Relaxed structures from a DFT study of Se on N's site at the intrinsic stacking fault on (111) in BN (F-43m)

They can include metastable forms and reference structures, such as a clean host or a free molecule. Learned potentials proposed many of the starting structures, and made any amorphous part.

A guest at one site (B132N131Se, charge +1), relaxed in r2SCAN:
264
Lattice="7.6573 -4.4209 0 0 8.8419 0 0 0 22.9619" pbc="T T T"
B 6.382 -2.211 -0.001
B 3.828 2.209 -0.001
B 1.276 6.632 -0.001
N 3.829 -2.211 1.551
N 6.382 -2.211 1.552
N 0 0 1.55
N 2.552 0 1.55
N 5.105 -0.001 1.551
N 1.276 2.21 1.55
N 3.828 2.21 1.552
N 6.381 2.21 1.551
N 0 4.421 1.551
N 2.552 4.421 1.551
N 5.105 4.42 1.551
N 1.276 6.632 1.552
B 5.105 -2.948 2.072
B 1.276 -0.737 2.072
B 3.829 -0.737 2.071
B 6.381 -0.737 2.072
B 0 1.473 2.072
B 2.552 1.473 2.072
B 5.105 1.473 2.072
B 1.276 3.684 2.071
B 3.828 3.684 2.072
B 6.381 3.684 2.071
B 0 5.894 2.072
B 2.552 5.894 2.072
N 5.105 -2.948 3.628
N 1.276 -0.737 3.628
N 3.829 -0.737 3.628
N 6.381 -0.737 3.628
N 0 1.473 3.628
N 2.552 1.473 3.628
N 5.105 1.473 3.628
N 1.276 3.684 3.628
N 3.829 3.684 3.628
N 6.381 3.684 3.628
N 0 5.894 3.628
N 2.552 5.894 3.628
B 6.381 -3.685 4.147
B 2.552 -1.474 4.147
B 5.105 -1.474 4.147
B 1.276 0.736 4.147
B 3.829 0.736 4.147
B 6.381 0.736 4.147
B 0 2.947 4.147
B 2.552 2.947 4.147
B 5.105 2.947 4.147
B 1.276 5.157 4.147
B 3.829 5.157 4.147
B 0 7.368 4.147
N 6.381 -3.684 5.706
N 2.552 -1.474 5.706
N 5.105 -1.474 5.706
N 1.276 0.736 5.707
N 3.829 0.736 5.706
N 6.381 0.736 5.706
N 0 2.947 5.706
N 2.553 2.947 5.706
N 5.105 2.947 5.706
N 1.276 5.157 5.706
N 3.829 5.157 5.706
N 0 7.368 5.706
B 3.829 -2.211 6.222
B 6.381 -2.211 6.223
B 0 0 6.223
B 2.553 0 6.223
B 5.105 0 6.222
B 1.276 2.21 6.223
B 3.829 2.21 6.223
B 6.381 2.21 6.222
B 0 4.42 6.222
B 2.553 4.42 6.222
B 5.105 4.421 6.222
B 1.276 6.631 6.223
N 3.828 -2.211 7.785
N 6.38 -2.21 7.786
N 0 -0.001 7.785
N 2.553 -0.001 7.785
N 5.105 0 7.785
N 1.276 2.21 7.785
N 3.829 2.21 7.786
N 6.381 2.21 7.785
N 0 4.42 7.785
N 2.553 4.42 7.785
N 5.105 4.421 7.785
N 1.276 6.63 7.786
B 5.104 -2.947 8.299
B 3.829 -0.738 8.298
B 6.38 -0.737 8.299
B -0.001 1.474 8.298
B 2.553 1.474 8.298
B 5.106 1.474 8.299
B 1.276 3.684 8.298
B 3.829 3.684 8.299
B 6.38 3.683 8.298
B 0 5.893 8.299
B 2.553 5.893 8.299
B 1.276 8.104 8.298
N 7.656 -2.947 9.863
N 3.83 -0.738 9.864
N 6.38 -0.736 9.866
N 2.554 1.474 9.863
N 5.106 1.474 9.866
N 1.276 3.686 9.864
N 3.83 3.685 9.866
N 6.379 3.683 9.864
N 0 5.893 9.866
N 2.553 5.893 9.866
N 5.103 5.895 9.866
N 1.276 8.103 9.863
B 5.105 -1.474 10.384
B 1.276 0.736 10.374
B 3.833 0.735 10.378
B 6.381 0.736 10.384
B 5.104 2.946 10.384
B 7.654 2.944 10.378
B -0.001 2.951 10.378
B 2.553 2.951 10.378
B 1.276 5.158 10.384
B 3.829 5.157 10.384
B 6.377 5.156 10.378
B 2.556 7.365 10.378
N 5.105 -1.474 11.97
N 7.655 -1.466 11.957
N 1.276 0.736 11.952
N 3.837 0.735 11.957
N 6.381 0.736 11.97
N 5.105 2.947 11.97
N 7.652 2.941 11.957
N 2.555 2.955 11.957
N 1.276 5.157 11.97
N 3.829 5.157 11.97
N 6.373 5.156 11.957
N 2.558 7.362 11.957
B 7.635 -2.935 12.451
B 3.831 -0.738 12.485
B 6.379 -0.734 12.489
B 2.575 1.486 12.451
B 5.109 1.474 12.489
B 7.656 1.47 12.489
B 1.276 3.686 12.485
B 3.831 3.687 12.489
B 6.379 3.682 12.485
B 2.554 5.891 12.489
B 5.101 5.895 12.489
B 1.276 8.079 12.451
N 7.631 -2.933 14.02
N 2.578 1.488 14.02
N 1.276 8.075 14.02
N 3.833 -0.74 14.077
N 6.381 -0.734 14.078
N 5.108 1.472 14.078
N 7.654 1.472 14.078
N 1.276 3.689 14.077
N 3.829 3.687 14.078
N 6.376 3.681 14.077
N 2.555 5.893 14.078
N 5.102 5.893 14.078
B 1.276 0.736 14.318
B 5.111 -1.478 14.603
B 7.655 -1.454 14.589
B 3.847 0.728 14.589
B 6.381 0.736 14.602
B 5.098 2.943 14.603
B 7.641 2.935 14.589
B 2.554 2.967 14.589
B 6.362 5.149 14.589
B 1.276 5.165 14.603
B 3.829 5.157 14.602
B 2.569 7.356 14.589
N 5.115 -1.48 16.177
N 7.636 -1.415 16.182
Se 1.276 0.736 16.17
N 3.89 0.725 16.182
N 6.381 0.736 16.177
N 5.094 2.941 16.177
N 7.617 2.9 16.182
N 2.573 3.006 16.182
N 6.32 5.146 16.182
N 1.276 5.17 16.177
N 3.829 5.157 16.177
N 2.593 7.321 16.182
B 6.37 -2.205 16.714
B 5.144 -0.008 16.706
B 7.644 0.038 16.706
B 3.839 2.216 16.714
B 6.355 2.179 16.706
B 5.065 4.413 16.706
B 2.566 4.459 16.706
B 1.276 6.619 16.714
B 3.855 6.6 16.706
B 2.777 -0.13 16.796
B 1.276 2.47 16.796
B 7.432 4.291 16.796
N 6.382 -2.211 18.27
N 2.593 -0.024 18.314
N 5.116 -0.006 18.275
N 3.828 2.21 18.27
N 6.37 2.203 18.275
N 1.276 2.257 18.314
N -0.001 4.433 18.275
N 2.553 4.434 18.275
N 5.093 4.415 18.275
N 7.617 4.397 18.314
N 1.276 6.632 18.27
N 3.84 6.624 18.275
B 7.642 -2.939 18.812
B 3.857 -0.753 18.833
B 6.386 -0.734 18.803
B 2.567 1.482 18.812
B 5.105 1.467 18.803
B 7.651 1.476 18.803
B 1.276 3.716 18.833
B 3.823 3.687 18.803
B 6.353 3.667 18.833
B 2.558 5.897 18.803
B 5.105 5.888 18.803
B 1.276 8.088 18.812
N 7.656 -2.947 20.357
N 3.841 -0.744 20.37
N 6.385 -0.738 20.356
N 2.554 1.474 20.357
N 5.102 1.47 20.356
N 7.656 1.477 20.356
N 1.276 3.698 20.37
N 3.825 3.683 20.356
N 6.369 3.677 20.37
N 2.554 5.898 20.356
N 5.107 5.891 20.356
N 1.276 8.103 20.357
B 2.556 -1.476 20.887
B 5.112 -1.478 20.889
B 1.276 0.736 20.881
B 3.832 0.734 20.887
B 6.381 0.736 20.882
B 5.098 2.943 20.889
B 7.654 2.945 20.887
B 0 2.951 20.887
B 2.552 2.951 20.887
B 1.276 5.165 20.889
B 3.829 5.157 20.882
B 6.377 5.155 20.887
N 2.553 -1.474 22.436
N 5.108 -1.476 22.438
N 1.276 0.736 22.433
N 3.829 0.736 22.436
N 6.381 0.736 22.434
N 0 2.947 22.436
N 2.552 2.947 22.436
N 5.101 2.945 22.438
N 1.276 5.161 22.438
N 3.829 5.157 22.434
N 6.381 5.157 22.436
N 0 7.368 22.436
B 3.83 -2.211 22.959
B 0 -0.001 22.959
B 2.553 -0.001 22.959
B 5.106 -0.001 22.959
B 1.276 2.21 22.959
B 6.38 2.209 22.959
B 0 4.422 22.959
B 2.552 4.422 22.959
B 5.104 4.42 22.959

A guest at one site (B132N131Se, charge +1), relaxed in r2SCAN:
264
Lattice="7.6573 -4.4209 0 0 8.8419 0 0 0 22.9619" pbc="T T T"
B 6.37 -2.204 0.005
B 3.839 2.217 0.005
B 1.276 6.619 0.005
B 2.778 -0.13 0.087
B 1.276 2.471 0.087
B 7.432 4.291 0.087
N 3.839 -2.217 1.566
N 6.382 -2.211 1.561
N 2.593 -0.023 1.604
N 5.116 -0.006 1.566
N 3.828 2.21 1.561
N 6.37 2.204 1.566
N 1.276 2.257 1.604
N -0.001 4.434 1.566
N 2.553 4.434 1.566
N 5.093 4.415 1.566
N 7.617 4.398 1.604
N 1.276 6.633 1.561
B 7.642 -2.938 2.103
B 3.857 -0.753 2.123
B 6.386 -0.733 2.094
B 2.567 1.483 2.103
B 5.105 1.467 2.094
B 7.651 1.477 2.094
B 1.276 3.717 2.123
B 3.823 3.688 2.094
B 6.353 3.668 2.123
B 2.558 5.898 2.094
B 5.104 5.888 2.094
B 1.276 8.088 2.103
N 7.656 -2.946 3.648
N 6.385 -0.737 3.647
N 2.554 1.475 3.648
N 5.102 1.471 3.647
N 7.656 1.477 3.647
N 3.825 3.684 3.647
N 2.554 5.898 3.647
N 5.107 5.892 3.647
N 1.276 8.104 3.648
N 3.841 -0.743 3.661
N 1.276 3.698 3.661
N 6.369 3.677 3.661
B 2.556 -1.475 4.177
B 5.111 -1.477 4.18
B 1.276 0.737 4.172
B 3.832 0.735 4.177
B 6.381 0.737 4.173
B 5.098 2.944 4.18
B 7.654 2.945 4.177
B 0 2.952 4.177
B 2.552 2.952 4.177
B 1.276 5.166 4.18
B 3.829 5.158 4.173
B 6.377 5.156 4.177
N 6.381 -3.684 5.727
N 2.553 -1.473 5.727
N 5.108 -1.475 5.729
N 1.276 0.737 5.723
N 3.829 0.737 5.727
N 6.381 0.737 5.725
N 0 2.948 5.727
N 2.552 2.948 5.727
N 5.101 2.946 5.729
N 1.276 5.162 5.729
N 3.829 5.158 5.725
N -0.001 7.369 5.727
B 0 0 6.249
B 2.552 0 6.249
B 1.276 2.211 6.249
B 3.83 -2.211 6.25
B 6.382 -2.211 6.252
B 5.106 0 6.25
B 3.828 2.21 6.252
B 6.38 2.21 6.25
B 0 4.422 6.25
B 2.552 4.422 6.25
B 5.104 4.421 6.25
B 1.276 6.633 6.252
N 3.829 -2.21 7.803
N 6.382 -2.211 7.804
N 0 0 7.803
N 2.552 0 7.803
N 5.105 0 7.803
N 1.276 2.211 7.803
N 3.828 2.21 7.804
N 6.381 2.211 7.803
N 0 4.422 7.803
N 2.552 4.422 7.803
N 5.104 4.421 7.803
N 1.276 6.633 7.804
B 5.105 -2.947 8.325
B 1.276 -0.736 8.325
B 3.829 -0.737 8.324
B 6.381 -0.737 8.325
B 0 1.474 8.325
B 2.552 1.474 8.325
B 5.105 1.474 8.325
B 1.276 3.684 8.324
B 3.828 3.684 8.325
B 6.381 3.684 8.324
B 0 5.895 8.325
B 2.552 5.895 8.325
N 5.105 -2.947 9.88
N 1.276 -0.736 9.88
N 3.828 -0.736 9.88
N 6.381 -0.736 9.88
N 0 1.474 9.88
N 2.552 1.474 9.88
N 5.105 1.474 9.88
N 1.276 3.684 9.88
N 3.828 3.684 9.88
N 6.381 3.684 9.88
N 0 5.895 9.88
N 2.552 5.895 9.88
B 6.381 -3.684 10.403
B 2.552 -1.473 10.403
B 5.105 -1.473 10.403
B 1.276 0.737 10.404
B 3.829 0.737 10.403
B 6.381 0.737 10.404
B 0 2.948 10.403
B 2.552 2.948 10.403
B 5.105 2.948 10.403
B 1.276 5.158 10.403
B 3.829 5.158 10.404
B 0 7.369 10.403
N 6.381 -3.684 11.975
N 2.552 -1.473 11.975
N 5.105 -1.473 11.975
N 1.276 0.737 11.975
N 3.829 0.737 11.975
N 6.381 0.737 11.975
N 0 2.948 11.975
N 2.552 2.948 11.975
N 5.105 2.948 11.975
N 1.276 5.158 11.975
N 3.829 5.158 11.975
N 0 7.368 11.975
B 5.104 -2.947 12.499
B 1.276 -0.737 12.499
B 3.828 -0.736 12.498
B 6.381 -0.736 12.499
B 0 1.474 12.499
B 2.552 1.474 12.499
B 5.105 1.474 12.499
B 1.276 3.684 12.498
B 3.829 3.685 12.499
B 6.381 3.685 12.498
B 0 5.895 12.499
B 2.552 5.895 12.499
N 5.104 -2.947 14.073
N 1.276 -0.737 14.073
N 3.828 -0.736 14.072
N 6.38 -0.736 14.073
N 0 1.474 14.073
N 2.553 1.474 14.073
N 5.105 1.474 14.073
N 1.276 3.684 14.072
N 3.829 3.685 14.073
N 6.382 3.685 14.072
N 0 5.894 14.073
N 2.552 5.894 14.073
B 6.38 -3.683 14.589
B 2.552 -1.474 14.589
B 5.103 -1.472 14.589
B 7.656 -1.473 14.589
B 1.276 0.737 14.589
B 3.829 0.737 14.589
B 6.381 0.737 14.591
B 2.553 2.948 14.589
B 5.107 2.949 14.589
B 1.276 5.156 14.589
B 3.829 5.158 14.591
B 0 7.368 14.589
N 6.379 -3.683 16.153
N 5.102 -1.471 16.154
N 7.655 -1.472 16.153
N 1.276 0.737 16.153
N 3.83 0.738 16.153
N 6.381 0.737 16.158
N 2.554 2.949 16.153
N 5.108 2.949 16.154
N 1.276 5.154 16.154
N 3.829 5.158 16.158
N 0 7.366 16.153
N 2.552 7.366 16.153
B 3.827 -2.21 16.669
B 6.375 -2.207 16.662
B 2.555 -0.001 16.662
B 5.104 0.001 16.669
B 7.657 -0.001 16.669
B 1.276 2.213 16.662
B 3.835 2.214 16.662
B 6.382 2.211 16.669
B 2.553 4.42 16.669
B 5.105 4.422 16.669
B 7.655 4.42 16.662
B 1.276 6.625 16.662
N 6.37 -2.204 18.226
N 2.556 -0.002 18.229
N 5.104 0.002 18.243
N 7.656 -0.001 18.243
N 1.276 2.216 18.229
N 3.839 2.217 18.226
N 6.382 2.21 18.243
N 2.554 4.42 18.243
N 5.105 4.423 18.243
N 7.653 4.419 18.229
N 1.276 6.619 18.226
N 3.827 6.631 18.243
B 7.636 -2.935 18.716
B 2.573 1.486 18.716
B 1.276 8.081 18.716
B 5.101 -2.946 18.753
B 3.831 -0.738 18.752
B 6.378 -0.734 18.753
B 5.108 1.475 18.753
B 7.656 1.47 18.753
B 1.276 3.687 18.752
B 3.831 3.687 18.753
B 6.379 3.683 18.752
B 2.553 5.891 18.753
N 7.632 -2.933 20.274
N 3.833 -0.739 20.333
N 6.38 -0.734 20.332
N 2.577 1.488 20.274
N 5.107 1.474 20.332
N 7.656 1.472 20.332
N 1.276 3.69 20.333
N 3.829 3.687 20.332
N 6.376 3.682 20.333
N 2.554 5.893 20.332
N 5.102 5.895 20.332
N 1.276 8.076 20.274
B 1.276 0.737 20.575
B 7.655 -1.453 20.841
B 3.847 0.729 20.841
B 7.641 2.936 20.841
B 2.554 2.968 20.841
B 6.362 5.15 20.841
B 2.569 7.357 20.841
B 5.111 -1.477 20.855
B 6.381 0.737 20.852
B 5.099 2.944 20.855
B 1.276 5.165 20.855
B 3.829 5.158 20.852
N 5.115 -1.479 22.43
N 7.636 -1.415 22.435
Se 1.276 0.737 22.425
N 3.89 0.726 22.435
N 6.381 0.737 22.429
N 5.094 2.942 22.43
N 7.617 2.9 22.435
N 2.573 3.006 22.435
N 6.32 5.147 22.435
N 1.276 5.17 22.43
N 3.829 5.158 22.429
N 2.592 7.321 22.435
B 5.145 -0.007 22.959
B 7.644 0.039 22.959
B 6.355 2.18 22.959
B 5.065 4.414 22.959
B 2.566 4.46 22.959
B 3.855 6.601 22.959

A guest at one site (B132N131Se, charge +1), relaxed in r2SCAN:
264
Lattice="7.6573 -4.4209 0 0 8.8419 0 0 0 22.9619" pbc="T T T"
Se 0.001 0 1.547
N 3.84 -2.217 1.552
N 6.361 -2.152 1.557
N 2.614 -0.011 1.557
N 5.106 0 1.551
N 3.819 2.204 1.552
N 6.342 2.163 1.557
N 1.298 2.269 1.557
N 0.001 4.433 1.552
N 2.553 4.421 1.551
N 5.044 4.41 1.557
N 1.317 6.584 1.557
B 5.095 -2.941 2.089
B 3.869 -0.745 2.081
B 6.368 -0.699 2.081
B 5.079 1.443 2.081
B 2.564 1.479 2.089
B 1.29 3.722 2.081
B 3.79 3.676 2.081
B 0.001 5.882 2.089
B 2.58 5.864 2.081
B 1.502 -0.867 2.171
B 0.001 1.734 2.171
B 6.156 3.554 2.171
N 5.106 -2.948 3.645
N 3.841 -0.743 3.649
N 6.381 -0.724 3.649
N 2.552 1.473 3.645
N 5.095 1.466 3.649
N 1.278 3.697 3.649
N 3.818 3.678 3.649
N 0.001 5.895 3.645
N 2.564 5.887 3.649
N 1.317 -0.76 3.688
N 0.001 1.52 3.688
N 6.341 3.661 3.688
B 6.367 -3.676 4.187
B 2.581 -1.49 4.207
B 5.111 -1.47 4.178
B 1.292 0.745 4.187
B 3.83 0.73 4.178
B 6.376 0.739 4.178
B 5.077 2.931 4.207
B 0.001 2.98 4.207
B 2.548 2.951 4.178
B 1.283 5.16 4.178
B 3.829 5.151 4.178
B 0.001 7.351 4.187
N 6.38 -3.684 5.732
N 2.565 -1.481 5.745
N 5.109 -1.475 5.731
N 1.278 0.737 5.732
N 3.827 0.734 5.731
N 6.381 0.74 5.731
N 2.549 2.946 5.731
N 5.094 2.94 5.745
N 0.001 2.961 5.745
N 1.278 5.161 5.731
N 3.832 5.155 5.731
N 0.001 7.366 5.732
B 3.836 -2.215 6.264
B 6.382 -2.207 6.261
B 0.001 0 6.256
B 2.557 -0.002 6.261
B 5.106 0 6.257
B 1.277 2.214 6.261
B 3.823 2.206 6.264
B 6.378 2.208 6.261
B 0.001 4.428 6.264
B 2.553 4.421 6.257
B 5.102 4.419 6.261
B 1.28 6.629 6.261
N 3.833 -2.213 7.813
N 6.382 -2.21 7.811
N 0.001 0 7.807
N 2.553 -0.001 7.811
N 5.106 0 7.809
N 1.277 2.211 7.811
N 3.826 2.208 7.813
N 6.381 2.21 7.811
N 0.001 4.425 7.813
N 2.553 4.421 7.809
N 5.105 4.42 7.811
N 1.277 6.631 7.811
B 5.107 -2.948 8.336
B 1.277 -0.737 8.333
B 3.83 -0.738 8.334
B 6.382 -0.736 8.334
B 0.001 1.474 8.333
B 2.552 1.473 8.336
B 5.105 1.473 8.334
B 1.277 3.685 8.334
B 3.828 3.683 8.334
B 6.382 3.684 8.333
B 0.001 5.895 8.336
B 2.554 5.894 8.334
N 5.106 -2.948 9.888
N 1.277 -0.737 9.886
N 3.83 -0.737 9.887
N 6.382 -0.737 9.887
N 0.001 1.473 9.886
N 2.552 1.473 9.888
N 5.105 1.473 9.887
N 1.277 3.684 9.887
N 3.829 3.684 9.887
N 6.382 3.684 9.886
N 0.001 5.895 9.888
N 2.553 5.894 9.887
B 6.382 -3.685 10.413
B 2.553 -1.474 10.412
B 5.106 -1.474 10.413
B 1.277 0.736 10.413
B 3.829 0.736 10.413
B 6.382 0.737 10.413
B 0.001 2.947 10.412
B 2.553 2.947 10.413
B 5.106 2.947 10.412
B 1.277 5.158 10.413
B 3.829 5.157 10.413
B 0.001 7.368 10.413
N 6.382 -3.684 11.981
N 2.553 -1.474 11.98
N 5.106 -1.474 11.981
N 1.277 0.736 11.981
N 3.829 0.737 11.981
N 6.382 0.737 11.981
N 0.001 2.947 11.98
N 2.553 2.947 11.981
N 5.106 2.947 11.98
N 1.277 5.157 11.981
N 3.829 5.157 11.981
N 0.001 7.368 11.981
B 5.106 -2.948 12.507
B 1.277 -0.737 12.507
B 3.829 -0.737 12.507
B 6.382 -0.737 12.507
B 0.001 1.473 12.507
B 2.553 1.473 12.507
B 5.106 1.473 12.507
B 1.277 3.684 12.507
B 3.829 3.684 12.507
B 6.382 3.684 12.507
B 0.001 5.894 12.507
B 2.553 5.894 12.507
N 5.105 -2.947 14.078
N 1.277 -0.737 14.078
N 3.829 -0.737 14.078
N 6.382 -0.737 14.078
N 0.001 1.473 14.078
N 2.553 1.473 14.078
N 5.106 1.473 14.078
N 1.277 3.684 14.078
N 3.829 3.684 14.078
N 6.382 3.684 14.078
N 0.001 5.894 14.078
N 2.553 5.894 14.078
B 6.382 -3.684 14.597
B 2.553 -1.474 14.597
B 5.105 -1.474 14.597
B 1.277 0.737 14.597
B 3.83 0.737 14.597
B 6.382 0.736 14.597
B 0.001 2.947 14.597
B 2.553 2.947 14.597
B 5.106 2.947 14.597
B 1.277 5.157 14.597
B 3.829 5.158 14.597
B 0.001 7.368 14.597
N 6.381 -3.684 16.158
N 2.553 -1.474 16.158
N 5.105 -1.474 16.159
N 1.277 0.737 16.158
N 3.83 0.737 16.159
N 6.382 0.736 16.159
N 0.001 2.946 16.158
N 2.554 2.947 16.159
N 5.106 2.947 16.158
N 1.277 5.157 16.159
N 3.829 5.158 16.159
N 0.001 7.368 16.158
B 3.828 -2.21 16.672
B 6.381 -2.21 16.672
B 0.001 0 16.672
B 2.554 0 16.672
B 5.106 0 16.674
B 1.278 2.211 16.672
B 3.831 2.211 16.672
B 6.382 2.209 16.672
B 0.001 4.419 16.672
B 2.553 4.421 16.674
B 5.105 4.421 16.672
B 1.277 6.63 16.672
N 3.826 -2.209 18.238
N 6.38 -2.21 18.237
N 0.001 0 18.237
N 2.555 0.001 18.237
N 5.106 0 18.242
N 1.279 2.211 18.237
N 3.833 2.212 18.238
N 6.382 2.208 18.237
N 0.001 4.417 18.238
N 2.553 4.421 18.242
N 5.104 4.422 18.237
N 1.277 6.629 18.237
B 5.099 -2.944 18.745
B 1.279 -0.738 18.746
B 0.001 1.476 18.746
B 2.559 1.477 18.745
B 6.379 3.682 18.746
B 0.001 5.887 18.745
B 3.829 -0.736 18.753
B 6.381 -0.738 18.753
B 5.107 1.473 18.753
B 1.278 3.683 18.753
B 3.83 3.685 18.753
B 2.552 5.894 18.753
N 5.095 -2.941 20.31
N 1.281 -0.74 20.313
N 3.829 -0.736 20.327
N 6.381 -0.738 20.327
N 0.001 1.478 20.313
N 2.564 1.48 20.31
N 5.107 1.473 20.327
N 1.278 3.683 20.327
N 3.83 3.685 20.327
N 6.378 3.681 20.313
N 0.001 5.882 20.31
N 2.552 5.894 20.327
B 6.361 -3.672 20.8
B 2.555 -1.475 20.836
B 5.103 -1.471 20.837
B 1.298 0.749 20.8
B 3.833 0.738 20.837
B 6.381 0.733 20.837
B 0.001 2.95 20.836
B 2.556 2.95 20.837
B 5.103 2.946 20.836
B 1.278 5.154 20.837
B 3.826 5.159 20.837
B 0.001 7.344 20.8
N 6.357 -3.67 22.358
N 2.558 -1.477 22.417
N 5.105 -1.472 22.416
N 3.832 0.736 22.416
N 6.38 0.735 22.416
N 1.302 0.751 22.358
N 2.554 2.949 22.416
N 5.101 2.944 22.417
N 0.001 2.952 22.417
N 1.278 5.156 22.416
N 3.827 5.157 22.416
N 0.001 7.339 22.358
B 0.001 0 22.659
B 3.835 -2.214 22.939
B 6.38 -2.191 22.925
B 2.572 -0.009 22.925
B 5.106 0 22.936
B 1.279 2.23 22.925
B 3.823 2.207 22.939
B 6.365 2.198 22.925
B 0.001 4.428 22.939
B 2.553 4.421 22.936
B 5.087 4.412 22.925
B 1.293 6.619 22.925
